Relaxed point defects in Cu2GaAlO4 (P-3m1)

Each is one defect in a periodic cell, named by the atoms that it adds and removes. Nearby atoms may have rearranged, and its site needn't be the most stable one. Unless it was free, the lattice is the bulk crystal's, which may come from another functional.

Ga in place of one O atom (Al12Cu24Ga13O47, charge -1), loosely relaxed in r2SCAN:
96
Lattice="8.7146 5.0314 0 0 10.0627 0 0 0 11.3757" pbc="T T T"
Ga 4.39 7.625 -0.001
Ga 0.001 0.182 0.552
O 1.5 4.372 0.944
O 7.221 9.404 0.947
O 2.868 1.759 1.018
O 4.34 4.272 1.005
O 0.002 6.789 1.011
O 2.942 6.773 0.998
O 5.852 6.787 1.019
O 4.382 9.305 1.006
O 5.778 11.807 0.997
O 7.125 4.145 1.062
O 1.594 9.178 1.062
Ga 0.004 2.469 2.121
Cu 1.516 4.295 2.831
Cu 7.205 9.333 2.835
Cu 2.754 1.686 2.869
Cu 4.32 4.222 2.862
Cu 2.924 6.688 2.852
Cu 5.953 6.707 2.869
Cu 1.72 9.01 2.922
Cu 4.395 9.258 2.862
Cu 5.792 11.711 2.85
Cu 8.712 11.773 2.863
Cu 6.997 14.06 2.919
Cu 0.015 0.54 3.128
O 1.467 4.186 4.715
O 4.353 4.166 4.726
O 2.913 6.686 4.718
O 5.831 6.668 4.739
O 4.355 9.198 4.724
O 7.241 9.214 4.717
O 2.875 11.7 4.739
O 5.794 11.714 4.717
O 8.71 11.736 4.728
O 1.462 9.181 4.788
O 7.243 14.211 4.784
O 8.711 6.608 4.897
Al 8.712 10.04 5.628
Al 1.435 2.474 5.681
Al 2.898 5.002 5.659
Al 5.801 4.998 5.702
Al 1.455 7.519 5.691
Al 4.365 7.516 5.656
Al 7.273 7.505 5.682
Al 2.906 10.03 5.703
Al 5.81 10.033 5.659
Al 4.342 12.547 5.655
Al 7.251 12.55 5.689
Al 8.711 15.062 5.824
O 2.896 3.325 6.602
O 4.346 5.841 6.605
O 1.45 5.853 6.591
O 2.929 8.342 6.621
O 5.812 8.356 6.603
O 8.713 8.397 6.585
O 4.363 10.872 6.605
O 7.259 10.884 6.589
O 5.779 13.371 6.621
O 7.215 5.819 6.704
O 1.493 10.851 6.705
O 8.71 13.375 6.672
Cu 0.006 3.497 8.408
Cu 1.444 5.916 8.44
Cu 7.272 10.947 8.439
Cu 2.91 3.36 8.456
Cu 5.768 3.359 8.472
Cu 4.377 5.907 8.464
Cu 2.949 8.391 8.474
Cu 5.8 8.39 8.458
Cu 4.336 10.935 8.464
Cu 8.714 13.468 8.549
Cu 7.28 5.825 8.566
Cu 1.431 10.862 8.568
O 0.007 3.535 10.22
O 2.899 3.42 10.3
O 5.773 3.421 10.308
O 1.47 5.976 10.279
O 4.388 5.95 10.313
O 5.827 8.448 10.303
O 2.949 8.452 10.31
O 4.334 10.98 10.313
O 7.252 11.007 10.279
O 1.414 0.882 10.413
O 7.308 5.908 10.411
O 0.003 8.488 10.392
Ga 1.396 2.608 11.281
Ga 2.928 5.124 11.304
Ga 0.003 5.159 11.325
Ga 1.456 7.631 11.315
Ga 7.332 7.635 11.28
Ga 5.795 10.156 11.304
Ga 7.264 12.663 11.314
Ga 4.334 2.594 11.373
Ga 5.824 5.097 11.354
Ga 2.896 10.13 11.354

Ga in place of one O atom (Al12Cu24Ga13O47, charge -3), loosely relaxed in r2SCAN:
96
Lattice="8.7146 5.0314 0 0 10.0627 0 0 0 11.3757" pbc="T T T"
Ga 1.425 2.6 0.029
Ga 7.288 7.629 0.038
Ga 8.713 5.298 0.647
O 1.506 4.437 0.944
O 2.99 1.747 0.982
O 7.14 4.162 1.036
O 4.339 4.287 0.991
O 2.899 6.799 0.975
O 5.719 6.78 0.981
O 1.571 9.197 1.039
O 4.372 9.322 0.991
O 7.209 9.462 0.951
O 5.812 11.831 0.975
O 8.713 11.839 0.995
Ga 0.012 2.364 2.088
Cu 4.303 4.214 2.842
Cu 1.471 4.25 2.843
Cu 2.844 6.669 2.825
Cu 6.447 6.715 2.849
Cu 4.402 9.264 2.84
Cu 7.255 9.271 2.85
Cu 5.851 11.709 2.825
Cu 2.317 1.696 2.853
Cu 0.002 6.724 2.85
Cu 1.729 9.035 2.909
Cu 6.984 14.073 2.904
Cu 8.714 5.561 3.212
O 4.344 4.154 4.711
O 2.91 6.674 4.701
O 4.369 9.187 4.707
O 5.802 11.705 4.7
O 8.714 11.725 4.727
O 1.457 4.18 4.753
O 5.834 6.658 4.765
O 1.465 9.172 4.798
O 7.258 9.207 4.756
O 2.879 11.69 4.764
O 7.244 14.199 4.792
O 0.002 1.58 4.971
Al 2.896 4.994 5.648
Al 4.379 7.501 5.626
Al 5.818 10.025 5.648
Al 4.334 12.533 5.628
Al 1.448 2.467 5.705
Al -0.001 5 5.651
Al 5.799 4.998 5.683
Al 1.463 7.511 5.673
Al 7.266 7.497 5.703
Al 2.914 10.03 5.685
Al 7.25 12.541 5.672
Al 0.001 10.023 5.852
O 2.905 3.326 6.615
O 0.002 3.367 6.639
O 4.333 5.827 6.59
O 1.454 5.859 6.591
O 2.945 8.331 6.6
O 5.807 8.357 6.614
O 4.381 10.858 6.587
O 7.259 10.89 6.591
O 5.77 13.361 6.601
O 7.21 5.791 6.726
O 1.507 10.824 6.727
O 8.713 13.358 6.657
Cu 1.443 5.921 8.435
Cu 4.347 5.885 8.441
Cu 4.379 10.919 8.44
Cu 7.266 10.954 8.436
Cu 2.9 3.371 8.472
Cu 5.758 3.367 8.454
Cu 0.002 3.454 8.474
Cu 2.958 8.399 8.453
Cu 5.812 8.405 8.471
Cu 8.713 13.443 8.518
Cu 7.275 5.832 8.585
Cu 1.438 10.871 8.583
O 2.892 3.434 10.309
O 5.775 3.441 10.289
O 0.001 3.494 10.289
O 1.456 5.988 10.261
O 4.355 5.951 10.276
O 0 8.465 10.337
O 2.94 8.474 10.289
O 5.825 8.465 10.309
O 4.361 10.984 10.277
O 7.26 11.019 10.263
O 1.422 0.91 10.411
O 7.297 5.933 10.417
Ga 2.918 5.141 11.299
Ga -0.001 5.152 11.326
Ga 1.439 7.655 11.299
Ga 2.895 10.159 11.349
Ga 5.797 10.17 11.301
Ga 7.275 12.686 11.297
Ga 4.353 2.605 11.361
Ga 5.815 5.127 11.351
Ga 4.361 7.639 11.362

Ga in place of one O atom (Al12Cu24Ga13O47, charge +2, atomic moments summing to 0.8 μB), loosely relaxed in r2SCAN:
96
Lattice="8.7146 5.0314 0 0 10.0627 0 0 0 11.3757" pbc="T T T"
Ga 0 5.024 0.003
O 2.862 1.663 1.033
O 1.462 4.184 1.026
O 4.356 4.182 1.028
O 2.91 6.7 1.029
O 5.842 6.684 1.023
O 1.429 9.217 0.991
O 4.356 9.209 1.032
O 7.258 9.201 1.029
O 5.805 11.727 1.03
O 8.712 11.735 1.024
O 7.264 14.236 0.994
Ga 8.511 5.901 2.25
Cu 2.842 1.698 2.885
Cu 4.372 4.188 2.878
Cu 1.715 4.452 2.858
Cu 2.934 6.747 2.877
Cu 5.861 6.702 2.877
Cu 1.474 9.171 2.857
Cu 4.351 9.218 2.881
Cu 7.1 9.352 2.87
Cu 5.793 11.734 2.88
Cu 8.711 11.733 2.875
Cu 7.151 14.086 2.875
Cu 0.17 2.837 3.25
O 2.895 1.686 4.735
O 1.459 4.212 4.718
O 4.355 4.195 4.726
O 0 6.707 4.722
O 2.913 6.716 4.723
O 5.82 6.713 4.727
O 1.458 9.224 4.71
O 4.361 9.227 4.727
O 7.261 9.235 4.725
O 5.804 11.738 4.727
O 7.246 14.238 4.724
O 0.006 1.709 4.802
Al 0.002 0 5.668
Al 1.469 2.51 5.746
Al 4.356 2.516 5.68
Al 2.916 5.042 5.693
Al 5.808 5.029 5.678
Al 0.002 5.051 5.694
Al 1.457 7.55 5.672
Al 7.256 7.546 5.72
Al 4.363 7.551 5.678
Al 2.909 10.062 5.675
Al 5.803 10.069 5.692
Al 7.258 12.576 5.683
O 0.007 3.385 6.637
O 2.91 3.364 6.625
O 5.804 3.351 6.617
O 1.461 5.878 6.615
O 4.364 5.875 6.615
O 7.26 5.855 6.611
O 0.003 8.387 6.589
O 2.908 8.386 6.611
O 5.811 8.39 6.621
O 1.461 10.882 6.622
O 4.355 10.903 6.62
O 7.26 10.906 6.619
Cu 0.001 8.341 8.432
Cu 0.004 3.361 8.498
Cu 2.923 3.354 8.481
Cu 1.453 5.859 8.475
Cu 4.364 5.875 8.475
Cu 7.239 5.864 8.454
Cu 2.907 8.382 8.473
Cu 5.799 8.38 8.478
Cu 1.485 10.893 8.466
Cu 4.345 10.898 8.482
Cu 7.263 10.88 8.478
Cu 5.801 13.402 8.475
O 2.917 3.345 10.334
O 1.449 5.844 10.333
O 4.364 5.868 10.335
O 7.252 5.864 10.308
O 2.897 8.377 10.335
O 5.8 8.375 10.333
O 1.462 10.906 10.319
O 4.347 10.894 10.344
O 7.263 10.865 10.335
O 5.813 13.401 10.333
O 8.712 13.356 10.286
O 0.004 3.316 10.37
Ga 0.004 10.001 11.154
Ga 1.482 2.52 11.331
Ga 2.914 5.027 11.337
Ga 5.794 5.01 11.347
Ga 1.456 7.514 11.348
Ga 7.237 7.544 11.322
Ga 7.255 12.536 11.336
Ga 4.352 7.541 11.36
Ga 2.915 10.045 11.365
Ga 5.8 10.053 11.351
Ga 4.358 12.567 11.369

Ga in place of one O atom (Al12Cu24Ga13O47, charge -2, atomic moments summing to 0.8 μB), loosely relaxed in r2SCAN:
96
Lattice="8.7146 5.0314 0 0 10.0627 0 0 0 11.3757" pbc="T T T"
Ga 8.713 5.242 0.577
O 1.505 4.412 0.941
O 7.215 9.438 0.947
O 2.928 1.751 0.996
O 7.123 4.152 1.049
O 4.338 4.279 0.997
O 0 6.802 1.005
O 2.925 6.786 0.987
O 5.787 6.78 0.995
O 4.379 9.311 0.999
O 5.791 11.818 0.986
O 1.589 9.187 1.053
Ga 0.009 2.386 2.097
Cu 1.484 4.256 2.834
Cu 2.892 6.676 2.839
Cu 7.24 9.284 2.84
Cu 5.813 11.705 2.838
Cu 2.604 1.692 2.862
Cu 4.31 4.223 2.854
Cu 0.001 6.737 2.859
Cu 6.119 6.709 2.861
Cu 1.727 9.021 2.918
Cu 4.402 9.26 2.853
Cu 6.978 14.058 2.912
Cu 8.706 5.548 3.167
O 1.462 4.183 4.734
O 4.351 4.162 4.722
O 2.914 6.682 4.71
O 4.362 9.193 4.718
O 7.251 9.21 4.736
O 5.798 11.711 4.708
O 8.713 11.733 4.73
O 5.838 6.665 4.754
O 1.463 9.177 4.795
O 2.874 11.697 4.753
O 7.244 14.205 4.789
O 8.713 6.611 4.929
Al -0.001 5.006 5.635
Al 4.373 7.51 5.642
Al 4.339 12.541 5.642
Al 1.439 2.472 5.692
Al 2.897 5.001 5.652
Al 5.802 4.999 5.695
Al 1.46 7.516 5.685
Al 7.273 7.503 5.693
Al 2.909 10.031 5.696
Al 5.815 10.031 5.652
Al 7.252 12.546 5.683
Al 0 10.028 5.835
O 2.902 3.327 6.608
O 0.001 3.367 6.61
O 4.342 5.837 6.597
O 1.453 5.856 6.592
O 2.937 8.339 6.612
O 5.81 8.359 6.608
O 4.371 10.867 6.595
O 7.26 10.887 6.591
O 5.777 13.368 6.612
O 7.215 5.807 6.715
O 1.499 10.84 6.716
O 8.713 13.369 6.669
Cu 0.006 3.485 8.44
Cu 1.441 5.918 8.438
Cu 7.274 10.949 8.438
Cu 2.908 3.366 8.463
Cu 5.763 3.362 8.463
Cu 4.366 5.902 8.451
Cu 2.955 8.395 8.464
Cu 5.803 8.399 8.464
Cu 4.352 10.932 8.451
Cu 8.714 13.47 8.543
Cu 7.278 5.825 8.575
Cu 1.435 10.864 8.575
O 2.894 3.426 10.304
O 5.773 3.428 10.297
O 0.004 3.519 10.253
O 1.462 5.987 10.27
O 4.372 5.952 10.292
O 2.945 8.462 10.3
O 5.827 8.456 10.306
O 4.346 10.982 10.294
O 7.257 11.016 10.271
O 1.419 0.895 10.412
O 7.301 5.919 10.412
O 0.002 8.491 10.378
Ga 1.406 2.608 11.345
Ga 2.923 5.134 11.3
Ga 5.816 5.108 11.347
Ga 0.001 5.159 11.333
Ga 1.451 7.643 11.311
Ga 7.314 7.634 11.346
Ga 5.796 10.163 11.302
Ga 7.267 12.673 11.309
Ga 4.341 2.599 11.368
Ga 4.377 7.631 11.369
Ga 2.898 10.141 11.35

Ga in place of one Cu atom (Al12Cu23Ga13O48, charge +2), loosely relaxed in r2SCAN:
96
Lattice="8.7146 5.0314 0 0 10.0627 0 0 0 11.3757" pbc="T T T"
Ga 5.809 5.025 0.003
Ga 4.349 7.542 -0.001
Ga 8.708 15.063 0.002
O 2.878 1.679 1.045
O 1.449 4.179 1.045
O 4.348 4.185 1.042
O 2.896 6.694 1.041
O 5.807 6.705 1.042
O 1.445 9.219 1.044
O 4.35 9.221 1.041
O 7.265 9.207 1.048
O 5.799 11.731 1.043
O 8.709 11.726 1.042
O 7.259 14.246 1.043
O 8.712 6.707 1.113
Cu 2.884 1.678 2.884
Ga 0.338 2.113 2.881
Cu 4.378 4.203 2.885
Cu 1.485 4.261 2.885
Cu 2.9 6.685 2.886
Cu 5.761 6.707 2.885
Cu 1.462 9.19 2.884
Cu 4.351 9.219 2.886
Cu 7.278 9.201 2.886
Cu 5.799 11.749 2.886
Cu 8.709 11.746 2.886
Cu 7.239 14.211 2.885
O 0.004 1.686 4.663
O 2.885 1.683 4.729
O 1.453 4.189 4.731
O 4.354 4.192 4.735
O 2.901 6.7 4.736
O 5.81 6.711 4.732
O 1.448 9.222 4.73
O 4.351 9.226 4.736
O 7.267 9.214 4.729
O 5.801 11.736 4.735
O 8.712 11.73 4.735
O 7.263 14.251 4.733
Al 1.469 2.521 5.746
Al 4.365 2.52 5.694
Al 2.919 5.039 5.701
Al 5.814 5.031 5.686
Al 1.451 7.536 5.692
Al 4.353 7.547 5.691
Al 7.239 7.552 5.701
Al 2.899 10.053 5.692
Al 5.796 10.066 5.693
Al 8.707 10.066 5.7
Al 7.258 12.571 5.692
Al 8.713 15.066 5.685
O 1.433 0.839 6.616
O 2.911 3.358 6.629
O 5.814 3.358 6.628
O 1.452 5.853 6.627
O 4.368 5.872 6.629
O 7.287 5.879 6.607
O 0 8.374 6.625
O 2.898 8.38 6.626
O 5.805 8.391 6.626
O 8.713 8.371 6.617
O 4.339 10.908 6.624
O 7.254 10.89 6.625
Cu 2.925 3.361 8.49
Cu 5.815 3.358 8.491
Cu 1.447 5.856 8.491
Cu 4.377 5.872 8.491
Cu 7.286 5.872 8.489
Cu 2.894 8.376 8.491
Cu 5.795 8.393 8.491
Cu 8.698 8.369 8.49
Cu 1.424 10.882 8.49
Cu 4.335 10.904 8.491
Cu 7.246 10.887 8.491
Cu 8.712 13.399 8.489
O 2.908 3.354 10.344
O 1.448 5.85 10.349
O 4.365 5.867 10.347
O 2.896 8.375 10.349
O 5.801 8.386 10.35
O 5.809 13.415 10.349
O 8.71 13.4 10.347
O 1.431 0.828 10.358
O 7.28 5.873 10.363
O 8.705 8.37 10.356
O 4.337 10.902 10.352
O 7.251 10.887 10.35
Ga 1.459 2.514 11.314
Ga 2.913 5.033 11.362
Ga 1.448 7.533 11.372
Ga 7.24 7.545 11.365
Ga 2.898 10.049 11.372
Ga 5.796 10.061 11.373
Ga 8.705 10.061 11.366
Ga 4.36 12.576 11.372
Ga 7.255 12.568 11.372

Ga in place of one Cu atom (Al12Cu23Ga13O48, charge +1, atomic moments summing to 0.9 μB), relaxed in r2SCAN:
96
Lattice="8.7146 5.0314 0 0 10.0627 0 0 0 11.3757" pbc="T T T"
Ga 5.807 5.023 0.003
Ga 4.352 7.542 0.001
Ga 8.707 15.074 -0.001
O 2.888 1.676 1.03
O 1.458 4.197 1.017
O 4.349 4.186 1.037
O 2.899 6.699 1.038
O 5.806 6.703 1.038
O 8.702 6.69 1.047
O 1.448 9.218 1.039
O 4.352 9.219 1.039
O 7.263 9.212 1.035
O 5.801 11.728 1.04
O 8.709 11.731 1.038
O 7.255 14.243 1.041
Cu 2.872 1.685 2.885
Ga 0.309 2.158 2.881
Cu 4.365 4.2 2.885
Cu 1.496 4.273 2.886
Cu 2.898 6.689 2.886
Cu 5.769 6.709 2.885
Cu 1.468 9.193 2.885
Cu 4.352 9.22 2.886
Cu 7.282 9.203 2.885
Cu 5.799 11.734 2.886
Cu 8.713 11.744 2.885
Cu 7.233 14.203 2.886
O 2.895 1.678 4.745
O 4.353 4.19 4.739
O 2.901 6.704 4.74
O 5.807 6.707 4.736
O 8.703 6.696 4.729
O 1.45 9.223 4.736
O 4.354 9.223 4.739
O 7.265 9.216 4.741
O 5.804 11.733 4.738
O 8.712 11.734 4.739
O 7.258 14.248 4.736
O 1.46 4.205 4.76
Al 1.462 2.516 5.738
Al 2.91 5.035 5.703
Al 5.808 5.027 5.686
Al 1.45 7.544 5.692
Al 4.354 7.545 5.689
Al 7.249 7.543 5.703
Al 2.903 10.057 5.692
Al 5.804 10.06 5.691
Al 8.713 10.066 5.7
Al 4.36 12.576 5.692
Al 7.259 12.573 5.69
Al 8.709 15.078 5.687
O 2.911 3.353 6.636
O 1.451 5.872 6.634
O 4.361 5.869 6.629
O 7.262 5.865 6.624
O 2.902 8.382 6.627
O 5.806 8.384 6.629
O 8.713 8.379 6.629
O 1.445 10.896 6.629
O 4.352 10.899 6.628
O 7.258 10.896 6.627
O 5.809 13.413 6.627
O 8.712 13.412 6.627
Cu 2.925 3.354 8.491
Cu 1.447 5.879 8.49
Cu 4.365 5.869 8.491
Cu 7.257 5.854 8.49
Cu 2.901 8.376 8.491
Cu 5.797 8.384 8.491
Cu 8.699 8.381 8.489
Cu 1.441 10.876 8.49
Cu 4.351 10.894 8.49
Cu 7.251 10.894 8.491
Cu 5.808 13.409 8.49
Cu 8.709 13.404 8.49
O 2.91 3.35 10.339
O 1.449 5.868 10.341
O 4.36 5.866 10.347
O 7.261 5.86 10.349
O 2.9 8.377 10.348
O 5.804 8.38 10.347
O 8.706 8.378 10.343
O 1.442 10.887 10.346
O 4.349 10.896 10.347
O 7.254 10.892 10.348
O 5.806 13.41 10.348
O 8.71 13.406 10.348
Ga 1.454 2.512 11.324
Ga 2.907 5.031 11.359
Ga 1.449 7.539 11.374
Ga 7.25 7.538 11.359
Ga 2.901 10.053 11.372
Ga 5.802 10.057 11.373
Ga 8.711 10.062 11.364
Ga 4.357 12.572 11.373
Ga 7.255 12.569 11.374

Al in place of one O atom (Al13Cu24Ga12O47, charge +1), loosely relaxed in r2SCAN:
96
Lattice="8.7146 5.0314 0 0 10.0627 0 0 0 11.3757" pbc="T T T"
Ga 4.336 2.504 0.011
Ga 5.793 5.018 0.005
Ga 4.385 7.535 0.014
Ga 1.464 7.569 0.001
Ga 2.925 10.05 0.005
Ga 7.254 12.6 0.004
O 2.839 1.685 0.985
O 4.325 4.187 1.038
O 7.266 4.218 1.042
O 0.003 6.713 1.025
O 2.906 6.693 1.043
O 5.874 6.711 0.993
O 1.453 9.248 1.04
O 4.393 9.219 1.04
O 5.809 11.726 1.043
O 1.342 4.153 1.062
O 7.377 9.196 1.072
Al 0.005 3.005 1.869
Cu 2.72 1.704 2.858
Cu 4.352 4.205 2.891
Cu 1.692 4.392 2.94
Cu 0.006 6.711 2.883
Cu 2.919 6.728 2.892
Cu 5.979 6.728 2.863
Cu 1.474 9.195 2.89
Cu 4.367 9.239 2.892
Cu 7.043 9.423 2.943
Cu 5.781 11.742 2.892
Cu 7.249 14.24 2.893
Cu 0.027 1.133 3.035
O 2.888 1.69 4.726
O 4.358 4.206 4.74
O 7.259 4.19 4.743
O 2.911 6.726 4.74
O 5.819 6.722 4.727
O 1.45 9.222 4.743
O 4.352 9.238 4.74
O 5.796 11.755 4.74
O 8.712 11.756 4.738
O 1.475 4.233 4.769
O 7.234 9.263 4.768
O 8.709 6.687 4.903
Al 1.447 2.519 5.693
Al 4.345 2.525 5.68
Al 2.909 5.049 5.71
Al 5.802 5.04 5.682
Al 8.711 5.04 5.75
Al 7.262 7.549 5.695
Al 1.457 7.559 5.694
Al 4.364 7.557 5.681
Al 2.907 10.072 5.682
Al 5.801 10.08 5.711
Al 8.713 10.092 5.679
Al 7.253 12.59 5.693
O 2.908 3.362 6.631
O 5.798 3.358 6.63
O 1.456 5.9 6.635
O 4.357 5.884 6.628
O 7.216 5.851 6.643
O 2.913 8.392 6.63
O 5.804 8.394 6.633
O 8.713 8.437 6.593
O 1.493 10.883 6.643
O 4.353 10.914 6.628
O 7.256 10.931 6.635
O 8.713 13.421 6.638
Cu 0.004 3.533 8.396
Cu 5.787 3.348 8.493
Cu 2.928 3.386 8.479
Cu 7.192 5.75 8.456
Cu 1.479 5.901 8.486
Cu 4.367 5.884 8.488
Cu 2.93 8.383 8.493
Cu 5.789 8.413 8.484
Cu 1.508 10.789 8.456
Cu 4.348 10.911 8.488
Cu 7.237 10.933 8.486
Cu 8.71 13.411 8.497
O 0.004 3.485 10.202
O 2.882 3.368 10.338
O 7.242 5.767 10.278
O 1.488 5.891 10.348
O 4.363 5.87 10.349
O 5.846 8.394 10.345
O 1.472 10.804 10.28
O 4.356 10.899 10.349
O 7.231 10.922 10.349
O 5.785 3.342 10.362
O 0.002 8.382 10.358
O 2.936 8.376 10.362
Ga 1.403 2.44 11.138
Ga 7.323 7.461 11.15
Ga 0.002 5.111 11.268
Ga 0.001 0.019 11.373
Ga 2.912 5.033 11.36
Ga 5.808 10.063 11.361

Al in place of one O atom (Al13Cu24Ga12O47, charge +3), loosely relaxed in r2SCAN:
96
Lattice="8.7146 5.0314 0 0 10.0627 0 0 0 11.3757" pbc="T T T"
Ga 0.03 5.073 0.002
Ga 2.937 5.085 0.009
Ga 5.817 5.092 0.001
Ga 1.488 7.584 0.028
Ga 4.369 7.602 0.007
Ga 2.945 10.113 0.014
Ga 5.84 10.108 0.023
Ga 7.297 12.599 0.035
Ga 4.389 2.562 0.059
O 8.712 6.684 0.939
O 1.479 4.237 1.039
O 5.87 6.756 1.046
O 7.298 9.248 1.04
O 1.433 9.307 1.024
O 2.903 1.717 1.071
O 4.396 4.25 1.076
O 0.024 6.765 1.068
O 2.936 6.759 1.066
O 4.382 9.267 1.061
O 5.851 11.792 1.094
O 7.348 4.38 1.156
Al 8.174 5.739 2.322
Cu 2.859 1.724 2.925
Cu 4.35 4.197 2.917
Cu 1.562 4.311 2.876
Cu 2.916 6.714 2.906
Cu 5.802 6.76 2.894
Cu 1.456 9.211 2.877
Cu 4.351 9.234 2.902
Cu 7.234 9.239 2.888
Cu 5.771 11.675 2.932
Cu 8.711 11.711 2.911
Cu 7.034 13.844 2.962
Cu 0.226 2.44 3.65
O 1.419 4.114 4.739
O 1.415 9.171 4.738
O 2.898 1.678 4.785
O 4.349 4.166 4.77
O 2.886 6.667 4.756
O 5.771 6.699 4.752
O 4.324 9.205 4.752
O 7.226 9.19 4.756
O 5.786 11.702 4.783
O 8.691 11.681 4.761
O 7.238 14.17 4.788
Al 2.925 5.022 5.727
Al 5.793 5.002 5.695
Al 1.439 7.474 5.703
Al 4.308 7.529 5.709
Al 2.884 10.033 5.678
Al 5.756 10.048 5.729
Al 8.687 10.027 5.703
Al 7.236 12.501 5.75
Al 4.374 12.559 5.736
Al 7.122 7.578 5.764
Al 8.697 14.91 5.753
Al 1.572 2.538 5.853
O 1.36 0.829 6.543
O 7.329 5.878 6.521
O 1.441 5.795 6.637
O 4.366 5.861 6.649
O 8.697 8.277 6.571
O 2.859 8.366 6.635
O 2.945 3.37 6.695
O 5.741 8.382 6.663
O 7.241 10.832 6.662
O 4.312 10.881 6.665
O 8.707 13.317 6.662
O 5.812 13.397 6.683
Cu 1.462 0.875 8.427
Cu 7.273 5.901 8.421
Cu 0.004 3.311 8.471
Cu 1.463 5.855 8.505
Cu 4.376 5.895 8.508
Cu 2.887 8.399 8.501
Cu 5.768 8.411 8.514
Cu 4.357 10.92 8.529
Cu 7.259 10.883 8.522
Cu 8.707 13.322 8.508
Cu 2.967 3.395 8.551
Cu 5.843 13.43 8.554
O 1.538 0.909 10.279
O 0.043 3.387 10.335
O 7.259 5.899 10.286
O 2.961 3.404 10.389
O 5.876 3.406 10.426
O 1.479 5.917 10.363
O 4.382 5.927 10.364
O 0.007 8.386 10.353
O 2.912 8.44 10.363
O 5.814 8.436 10.357
O 7.287 10.938 10.373
O 4.398 10.963 10.388
Ga 0.073 0.044 11.103
Ga 7.278 7.61 11.304
Ga 1.498 2.567 11.372

Al in place of one O atom (Al13Cu24Ga12O47, charge -1), loosely relaxed in r2SCAN:
96
Lattice="8.7146 5.0314 0 0 10.0627 0 0 0 11.3757" pbc="T T T"
Ga 4.385 7.53 0.022
Ga 4.333 12.563 0.015
Ga 0.021 0.286 0.983
O 2.841 1.68 1.002
O 1.343 4.152 1.005
O 4.325 4.188 1.02
O 0.008 6.722 1.006
O 2.899 6.684 1.018
O 5.851 6.689 0.994
O 1.558 9.143 1.043
O 4.383 9.223 1.026
O 7.327 9.322 1.048
O 5.803 11.745 1.018
O 7.182 14.198 1.035
Al 8.523 8.13 1.85
Cu 2.78 1.688 2.862
Cu 4.351 4.206 2.873
Cu 1.628 4.307 2.905
Cu 0.008 6.71 2.861
Cu 2.894 6.721 2.869
Cu 5.994 6.744 2.85
Cu 1.548 9.161 2.931
Cu 4.353 9.243 2.878
Cu 5.779 11.795 2.871
Cu 7.184 14.207 2.917
Cu 6.994 9.57 2.965
Cu 0.034 1.181 3.06
O 2.895 1.678 4.735
O 4.362 4.201 4.732
O 0.004 6.723 4.727
O 2.92 6.719 4.729
O 5.834 6.718 4.726
O 4.362 9.233 4.738
O 5.799 11.753 4.734
O 1.492 4.224 4.761
O 1.474 9.21 4.791
O 7.232 9.267 4.796
O 7.254 14.241 4.776
O 0.015 1.647 4.899
Al 1.462 2.516 5.695
Al 4.354 2.521 5.673
Al 2.917 5.042 5.686
Al 5.811 5.033 5.682
Al 0.005 5.055 5.659
Al 4.373 7.549 5.668
Al 1.467 7.552 5.691
Al 7.268 7.552 5.686
Al 2.914 10.06 5.699
Al 5.809 10.075 5.71
Al 7.258 12.588 5.691
Al 0.01 10.057 5.751
O 0.013 3.399 6.575
O 2.92 3.356 6.622
O 5.79 3.35 6.626
O 1.463 5.893 6.612
O 4.363 5.874 6.614
O 7.231 5.852 6.633
O 0.005 8.38 6.633
O 2.936 8.374 6.629
O 5.803 8.383 6.631
O 4.363 10.907 6.624
O 7.264 10.939 6.623
O 1.5 10.881 6.66
Cu 0.028 3.516 8.377
Cu 5.773 3.342 8.481
Cu 2.935 3.368 8.476
Cu 7.221 5.75 8.451
Cu 1.481 5.895 8.462
Cu 4.361 5.88 8.481
Cu 0.003 8.363 8.488
Cu 2.955 8.373 8.484
Cu 5.78 8.392 8.484
Cu 1.474 10.81 8.494
Cu 4.351 10.907 8.488
Cu 7.239 10.943 8.468
O 0.016 3.492 10.168
O 7.193 5.769 10.245
O 5.755 3.33 10.329
O 2.892 3.359 10.328
O 1.498 5.873 10.314
O 4.34 5.865 10.335
O 0.005 8.28 10.293
O 2.966 8.366 10.329
O 5.845 8.385 10.338
O 1.486 10.849 10.305
O 4.362 10.894 10.342
O 7.21 10.915 10.313
Ga 1.39 2.448 11.137
Ga 7.353 7.415 11.068
Ga 8.709 10.161 11.237
Ga 5.816 5.019 11.324
Ga 1.439 7.592 11.303
Ga 2.891 10.054 11.33
Ga 7.283 12.629 11.304
Ga 2.901 5.027 11.363
Ga 5.81 10.062 11.369
